Relaxed crystal structures

InTaO3 (C2/m), relaxed in HSE06:
{"group": "C2/m", "cell": {"a": 9.526, "b": 8.411, "c": 8.901, "beta": 100.86}, "sites": [["In", "4g", 0, 0.2155, 0], ["In", "4i", 0.2642, 0, 0.7487], ["Ta", "4h", 0, 0.2982, 0.5], ["Ta", "4i", 0.2294, 0, 0.3202], ["O", "4i", 0.1207, 0, 0.1236], ["O", "4i", 0.3796, 0, 0.5501], ["O", "8j", 0.114, 0.1582, 0.4126], ["O", "8j", 0.1354, 0.3311, 0.6954]]}

AlTaO3 (C2/m), relaxed in HSE06:
{"group": "C2/m", "cell": {"a": 9.585, "b": 8.559, "c": 8.741, "beta": 103.74}, "sites": [["Al", "4g", 0, 0.172, 0], ["Al", "4i", 0.3314, 0, 0.7556], ["Ta", "4h", 0, 0.2919, 0.5], ["Ta", "4i", 0.2238, 0, 0.3259], ["O", "4i", 0.101, 0, 0.1179], ["O", "4i", 0.3829, 0, 0.5651], ["O", "8j", 0.1107, 0.157, 0.4125], ["O", "8j", 0.1431, 0.3392, 0.6926]]}

GaTaO3 (C2/m), relaxed in HSE06:
{"group": "C2/m", "cell": {"a": 9.538, "b": 8.473, "c": 8.998, "beta": 103.38}, "sites": [["Ga", "4g", 0, 0.1891, 0], ["Ga", "4i", 0.3074, 0, 0.7419], ["Ta", "4h", 0, 0.294, 0.5], ["Ta", "4i", 0.2233, 0, 0.3232], ["O", "4i", 0.1066, 0, 0.1238], ["O", "4i", 0.3823, 0, 0.555], ["O", "8j", 0.1108, 0.1573, 0.413], ["O", "8j", 0.1426, 0.3345, 0.6914]]}

GaTaO3 (C2/m), relaxed in HSEsol:
{"group": "C2/m", "cell": {"a": 9.503, "b": 8.36, "c": 8.567, "beta": 101.74}, "sites": [["Ga", "4g", 0, 0.1917, 0], ["Ga", "4i", 0.301, 0, 0.7499], ["Ta", "4h", 0, 0.2934, 0.5], ["Ta", "4i", 0.23, 0, 0.316], ["O", "4i", 0.1156, 0, 0.1109], ["O", "4i", 0.3814, 0, 0.5557], ["O", "8j", 0.1153, 0.1575, 0.4103], ["O", "8j", 0.1362, 0.3324, 0.7003]]}

GaNbO3 (C2/m), relaxed in HSE06:
{"group": "C2/m", "cell": {"a": 9.516, "b": 8.452, "c": 8.897, "beta": 102.58}, "sites": [["Ga", "4g", 0, 0.1906, 0], ["Ga", "4i", 0.3016, 0, 0.7386], ["Nb", "4h", 0, 0.2916, 0.5], ["Nb", "4i", 0.2283, 0, 0.3194], ["O", "4i", 0.1095, 0, 0.1225], ["O", "4i", 0.3811, 0, 0.555], ["O", "8j", 0.1117, 0.1576, 0.4134], ["O", "8j", 0.1409, 0.3342, 0.6939]]}

InNbO3 (C2/m), relaxed in HSE06:
{"group": "C2/m", "cell": {"a": 9.505, "b": 8.381, "c": 8.855, "beta": 100.29}, "sites": [["In", "4g", 0, 0.2181, 0], ["In", "4i", 0.2604, 0, 0.7437], ["Nb", "4h", 0, 0.2964, 0.5], ["Nb", "4i", 0.2335, 0, 0.3168], ["O", "4i", 0.1224, 0, 0.124], ["O", "4i", 0.379, 0, 0.5495], ["O", "8j", 0.1145, 0.1586, 0.4132], ["O", "8j", 0.1345, 0.3305, 0.6974]]}

TlTaO3 (C2/m), relaxed in HSE06:
{"group": "C2/m", "cell": {"a": 9.556, "b": 8.397, "c": 8.637, "beta": 97.81}, "sites": [["Tl", "4g", 0, 0.2379, 0], ["Tl", "4i", 0.2134, 0, 0.74], ["Ta", "4h", 0, 0.3028, 0.5], ["Ta", "4i", 0.2364, 0, 0.3133], ["O", "4i", 0.1429, 0, 0.1141], ["O", "4i", 0.378, 0, 0.5466], ["O", "8j", 0.1163, 0.1584, 0.4094], ["O", "8j", 0.126, 0.3296, 0.7023]]}
